Relaxed surfaces of CoVO4 (Cmcm)

Miller indices refer to the conventional cell with roughly a = 5.5 Å, b = 8.1 Å, c = 5.8 Å. A slab's termination, or an adsorbate's site, needn't be the most stable one. Unless it was free, the lattice is the bulk crystal's, which may come from another functional.

A (011) slab with H added as an adsorbate (8 Co, 1 H, 32 O and 8 V atoms, net moment 1 μB), relaxed in r2SCAN with the first 31 atoms held:
49
Lattice="5.4377 0 0 0 9.9513 0 0 0 23.9264" pbc="T T F"
O 0 1.724 5.942
O 0 6.469 6.158
O 1.397 9.018 6.226
O 4.041 9.018 6.226
V 0 8.166 6.729
Co 2.719 9.778 7.231
Co 0 5.146 7.309
V 0 1.799 7.521
O 0 3.431 7.981
O 1.494 0.949 8.175
O 3.944 0.949 8.175
O 0 8.063 8.4
O 2.719 8.445 8.418
O 2.719 3.256 8.481
O 1.25 5.73 8.489
O 4.188 5.73 8.489
V 2.719 4.809 9.026
Co 2.719 1.65 9.441
Co 0 6.678 9.604
V 2.719 8.427 10.078
O 2.719 0.079 10.437
O 1.466 2.363 10.719
O 3.971 2.363 10.719
O 2.719 4.725 10.663
O 1.253 7.579 10.707
O 4.185 7.579 10.707
O 0 5.217 10.763
O 0 9.863 10.99
V 0 1.515 11.349
Co 2.719 3.264 11.822
Co 0 8.291 11.985
V 0.002 5.105 12.393
O 1.431 4.184 12.886
O 4.014 4.174 12.891
O 5.428 1.548 13.01
O 0 6.68 12.962
O 2.704 1.923 13.121
O 1.225 9.011 13.272
O 4.224 9.025 13.283
O 2.723 6.615 13.925
V 2.734 8.281 14.051
Co 0.037 0.143 14.193
Co 2.729 4.821 14.191
V 2.656 1.866 14.779
O 1.279 0.99 15.264
O 4.226 0.999 15.361
O 2.645 3.407 15.435
O 2.743 8.623 15.597
H 4.802 1.501 15.957

A (011) slab with H added as an adsorbate (8 Co, 1 H, 32 O and 8 V atoms, net moment 1 μB), relaxed in r2SCAN with the first 31 atoms held:
49
Lattice="5.4377 0 0 0 9.9513 0 0 0 23.9264" pbc="T T F"
O 0 1.724 5.942
O 0 6.469 6.158
O 1.397 9.018 6.226
O 4.041 9.018 6.226
V 0 8.166 6.729
Co 2.719 9.778 7.231
Co 0 5.146 7.309
V 0 1.799 7.521
O 0 3.431 7.981
O 1.494 0.949 8.175
O 3.944 0.949 8.175
O 0 8.063 8.4
O 2.719 8.445 8.418
O 2.719 3.256 8.481
O 1.25 5.73 8.489
O 4.188 5.73 8.489
V 2.719 4.809 9.026
Co 2.719 1.65 9.441
Co 0 6.678 9.604
V 2.719 8.427 10.078
O 2.719 0.079 10.437
O 1.466 2.363 10.719
O 3.971 2.363 10.719
O 2.719 4.725 10.663
O 1.253 7.579 10.707
O 4.185 7.579 10.707
O 0 5.217 10.763
O 0 9.863 10.99
V 0 1.515 11.349
Co 2.719 3.264 11.822
Co 0 8.291 11.985
V 0.018 5.096 12.396
O 1.433 4.165 12.922
O 4.01 4.17 12.908
O 5.428 1.558 13.006
O 0.009 6.67 12.967
O 2.71 1.896 13.089
O 1.213 9.023 13.265
O 4.214 9.016 13.261
O 2.715 6.613 13.421
V 2.713 8.21 13.935
Co 2.79 4.963 14.132
Co 5.427 0.152 14.196
V 2.704 1.749 14.729
O 1.316 0.915 15.231
O 4.077 0.9 15.227
O 2.773 3.511 15.45
O 2.713 8.226 15.525
H 3.449 3.595 16.133

A (011) slab (8 Co, 32 O and 8 V atoms), relaxed in r2SCAN with the first 31 atoms held:
48
Lattice="5.4377 0 0 0 9.9513 0 0 0 23.9264" pbc="T T F"
O 0 1.724 5.942
O 0 6.469 6.158
O 1.397 9.018 6.226
O 4.041 9.018 6.226
V 0 8.166 6.729
Co 2.719 9.778 7.231
Co 0 5.146 7.309
V 0 1.799 7.521
O 0 3.431 7.981
O 1.494 0.949 8.175
O 3.944 0.949 8.175
O 0 8.063 8.4
O 2.719 8.445 8.418
O 2.719 3.256 8.481
O 1.25 5.73 8.489
O 4.188 5.73 8.489
V 2.719 4.809 9.026
Co 2.719 1.65 9.441
Co 0 6.678 9.604
V 2.719 8.427 10.078
O 2.719 0.079 10.437
O 1.466 2.363 10.719
O 3.971 2.363 10.719
O 2.719 4.725 10.663
O 1.253 7.579 10.707
O 4.185 7.579 10.707
O 0 5.217 10.763
O 0 9.863 10.99
V 0 1.515 11.349
Co 2.719 3.264 11.822
Co 0 8.291 11.985
V 0 5.133 12.4
O 1.469 4.212 12.937
O 3.969 4.212 12.938
O 0 6.686 12.945
O 0 1.497 13.008
O 2.719 1.878 13.026
O 1.225 8.993 13.251
O 4.213 8.994 13.251
O 2.719 6.511 13.446
V 2.719 8.143 13.906
Co 2.719 4.797 14.118
Co 0 0.164 14.196
V 2.719 1.776 14.697
O 1.323 0.923 15.2
O 4.117 0.926 15.2
O 2.718 3.473 15.268
O 2.719 8.22 15.485

A (112) slab (6 Co, 24 O and 6 V atoms), relaxed in r2SCAN with the first 19 atoms held:
36
Lattice="4.8868 0 0 -1.1639 10.7115 0 0 0 20.804" pbc="T T F"
O 3.037 10.331 4.827
O -0.036 8.496 5.684
V -0.831 10.027 5.996
O 3.335 3.309 6.172
O 1.284 0.807 6.252
O -0.507 5.93 6.291
Co 1.941 2.321 6.784
Co 3.76 7.58 6.803
V 4.258 4.426 7.07
O 1.084 3.839 7.422
O 2.169 6.789 7.406
O 3.091 9.322 7.372
O 2.443 2.099 8.538
O 3.407 4.614 8.484
O -0.354 7.584 8.456
O 0.382 10.112 8.709
V 1.34 7.05 8.796
Co 1.861 3.812 9.152
Co 3.723 9.168 9.152
V 2.397 0.561 9.512
O 2.194 8.212 9.607
O 4.103 0.016 9.833
O 0.306 3.016 9.807
O 1.282 5.51 9.786
O 1.571 0.824 10.901
O 2.638 3.772 10.885
O -0.516 9.002 10.927
V 4.354 3.189 11.229
Co 4.863 0.031 11.494
Co 1.788 5.287 11.533
O 4.234 1.679 11.996
O 0.39 4.297 12.137
O 2.462 6.798 12.052
V 3.404 8.295 12.301
O 2.601 9.825 12.604
O -0.463 8.002 13.473

A (112) slab with H added as an adsorbate (12 Co, 1 H, 48 O and 12 V atoms, net moment 3 μB), relaxed in r2SCAN with the first 38 atoms held:
73
Lattice="9.7737 0 0 -1.1639 10.7115 0 0 0 20.804" pbc="T T F"
O 3.037 10.331 4.827
O 7.924 10.331 4.827
O -0.036 8.496 5.684
O 4.851 8.496 5.684
V -0.831 10.027 5.996
V 4.056 10.027 5.996
O 3.335 3.309 6.172
O 8.222 3.309 6.172
O 1.284 0.807 6.252
O 6.171 0.807 6.252
O -0.507 5.93 6.291
O 4.38 5.93 6.291
Co 1.941 2.321 6.784
Co 6.828 2.321 6.784
Co 3.76 7.58 6.803
Co 8.647 7.58 6.803
V 4.258 4.426 7.07
V 9.145 4.426 7.07
O 1.084 3.839 7.422
O 5.971 3.839 7.422
O 2.169 6.789 7.406
O 7.056 6.789 7.406
O 3.091 9.322 7.372
O 7.978 9.322 7.372
O 2.443 2.099 8.538
O 7.33 2.099 8.538
O 3.407 4.614 8.484
O 8.294 4.614 8.484
O -0.354 7.584 8.456
O 4.533 7.584 8.456
O 0.382 10.112 8.709
O 5.268 10.112 8.709
V 1.34 7.05 8.796
V 6.227 7.05 8.796
Co 1.861 3.812 9.152
Co 6.748 3.812 9.152
Co 3.723 9.168 9.152
Co 8.61 9.168 9.152
V 2.406 0.565 9.503
V 7.274 0.571 9.518
O 2.196 8.2 9.626
O 6.146 5.531 9.702
O 7.096 8.19 9.656
O 4.072 0.017 9.807
O 8.964 0.023 9.82
O 1.291 5.522 9.755
O 0.334 3.036 9.87
O 5.229 3.048 9.91
O 2.679 3.795 10.888
O 7.615 3.761 10.872
O 4.351 8.986 10.917
O 1.63 0.793 10.956
O 6.504 0.784 10.96
O -0.557 9.013 10.957
V 4.355 3.182 11.33
V 9.263 3.227 11.289
Co 4.875 0.003 11.544
Co 0.019 0.082 11.497
Co 1.776 5.295 11.551
Co 6.578 5.258 11.609
O 4.251 1.653 12.077
O 9.201 1.696 12.089
O 7.53 6.75 12.127
O 2.517 6.795 12.132
O 0.299 4.41 12.222
O 5.115 4.32 12.318
V 8.338 8.208 12.338
V 3.549 8.214 12.352
O 7.371 9.831 12.56
O 2.848 9.766 12.82
O 4.72 7.841 13.359
H 7.062 10.285 13.352
O -0.413 8.07 13.531

A (112) slab with H added as an adsorbate (12 Co, 1 H, 48 O and 12 V atoms, net moment 7 μB), relaxed in r2SCAN with the first 38 atoms held:
73
Lattice="9.7737 0 0 -1.1639 10.7115 0 0 0 20.804" pbc="T T F"
O 3.037 10.331 4.827
O 7.924 10.331 4.827
O -0.036 8.496 5.684
O 4.851 8.496 5.684
V -0.831 10.027 5.996
V 4.056 10.027 5.996
O 3.335 3.309 6.172
O 8.222 3.309 6.172
O 1.284 0.807 6.252
O 6.171 0.807 6.252
O -0.507 5.93 6.291
O 4.38 5.93 6.291
Co 1.941 2.321 6.784
Co 6.828 2.321 6.784
Co 3.76 7.58 6.803
Co 8.647 7.58 6.803
V 4.258 4.426 7.07
V 9.145 4.426 7.07
O 1.084 3.839 7.422
O 5.971 3.839 7.422
O 2.169 6.789 7.406
O 7.056 6.789 7.406
O 3.091 9.322 7.372
O 7.978 9.322 7.372
O 2.443 2.099 8.538
O 7.33 2.099 8.538
O 3.407 4.614 8.484
O 8.294 4.614 8.484
O -0.354 7.584 8.456
O 4.533 7.584 8.456
O 0.382 10.112 8.709
O 5.268 10.112 8.709
V 1.34 7.05 8.796
V 6.227 7.05 8.796
Co 1.861 3.812 9.152
Co 6.748 3.812 9.152
Co 3.723 9.168 9.152
Co 8.61 9.168 9.152
V 2.39 0.569 9.517
V 7.285 0.566 9.515
O 1.259 5.533 9.698
O 6.157 5.525 9.714
O 2.209 8.193 9.65
O 7.094 8.187 9.655
O 4.075 0.011 9.827
O 8.956 0.014 9.815
O 0.347 3.046 9.908
O 5.218 3.056 9.906
O 2.725 3.786 10.88
O 7.585 3.794 10.876
O -0.533 8.978 10.925
O 1.614 0.781 10.955
O 6.496 0.782 10.958
O 4.32 8.976 10.966
V 4.347 3.213 11.311
V 9.25 3.19 11.328
Co 4.877 0.039 11.525
Co 9.764 0.006 11.54
Co 1.686 5.303 11.606
Co 6.6 5.259 11.613
O 4.259 1.679 12.059
O 9.147 1.656 12.075
O 7.305 6.767 12.142
O 2.543 6.891 12.175
O 0.221 4.342 12.313
O 5.143 4.408 12.3
V 8.354 8.216 12.314
V 3.456 8.27 12.363
O 2.673 9.747 12.72
O 7.64 9.758 12.751
O -0.321 7.848 13.391
O 4.653 7.965 13.613
H 4.789 7.069 13.945

A (112) slab with H added as an adsorbate (12 Co, 1 H, 48 O and 12 V atoms, net moment 1 μB), relaxed in r2SCAN with the first 38 atoms held:
73
Lattice="9.7737 0 0 -1.1639 10.7115 0 0 0 20.804" pbc="T T F"
O 3.037 10.331 4.827
O 7.924 10.331 4.827
O -0.036 8.496 5.684
O 4.851 8.496 5.684
V -0.831 10.027 5.996
V 4.056 10.027 5.996
O 3.335 3.309 6.172
O 8.222 3.309 6.172
O 1.284 0.807 6.252
O 6.171 0.807 6.252
O -0.507 5.93 6.291
O 4.38 5.93 6.291
Co 1.941 2.321 6.784
Co 6.828 2.321 6.784
Co 3.76 7.58 6.803
Co 8.647 7.58 6.803
V 4.258 4.426 7.07
V 9.145 4.426 7.07
O 1.084 3.839 7.422
O 5.971 3.839 7.422
O 2.169 6.789 7.406
O 7.056 6.789 7.406
O 3.091 9.322 7.372
O 7.978 9.322 7.372
O 2.443 2.099 8.538
O 7.33 2.099 8.538
O 3.407 4.614 8.484
O 8.294 4.614 8.484
O -0.354 7.584 8.456
O 4.533 7.584 8.456
O 0.382 10.112 8.709
O 5.268 10.112 8.709
V 1.34 7.05 8.796
V 6.227 7.05 8.796
Co 1.861 3.812 9.152
Co 6.748 3.812 9.152
Co 3.723 9.168 9.152
Co 8.61 9.168 9.152
V 2.377 0.583 9.525
V 7.278 0.573 9.52
O 6.156 5.552 9.639
O 1.256 5.525 9.738
O 2.183 8.197 9.663
O 4.06 0.034 9.757
O 7.153 8.15 9.82
O 7.763 10.708 9.786
O 0.338 3 9.876
O 5.227 3.058 9.881
O 2.678 3.837 10.875
O 7.631 3.803 10.882
O -0.544 9 10.932
O 4.363 9.085 10.937
O 1.6 0.729 10.986
O 6.495 0.813 10.958
H 0.416 8.897 11.06
V 4.364 3.232 11.309
V 9.248 3.153 11.291
Co 4.833 0.057 11.469
Co 1.725 5.298 11.597
Co 8.599 10.685 11.623
Co 6.677 5.347 11.691
V 7.27 7.969 11.75
O 4.216 1.695 12.034
O 5.807 7.21 11.98
O 9.145 1.625 12.091
O 8.227 6.649 12.098
O 0.339 4.299 12.227
O 2.528 6.748 12.171
O 5.156 4.336 12.286
V 3.421 8.292 12.334
O 2.409 9.728 12.34
O 7.455 9.55 12.509
O 4.16 8.358 13.728
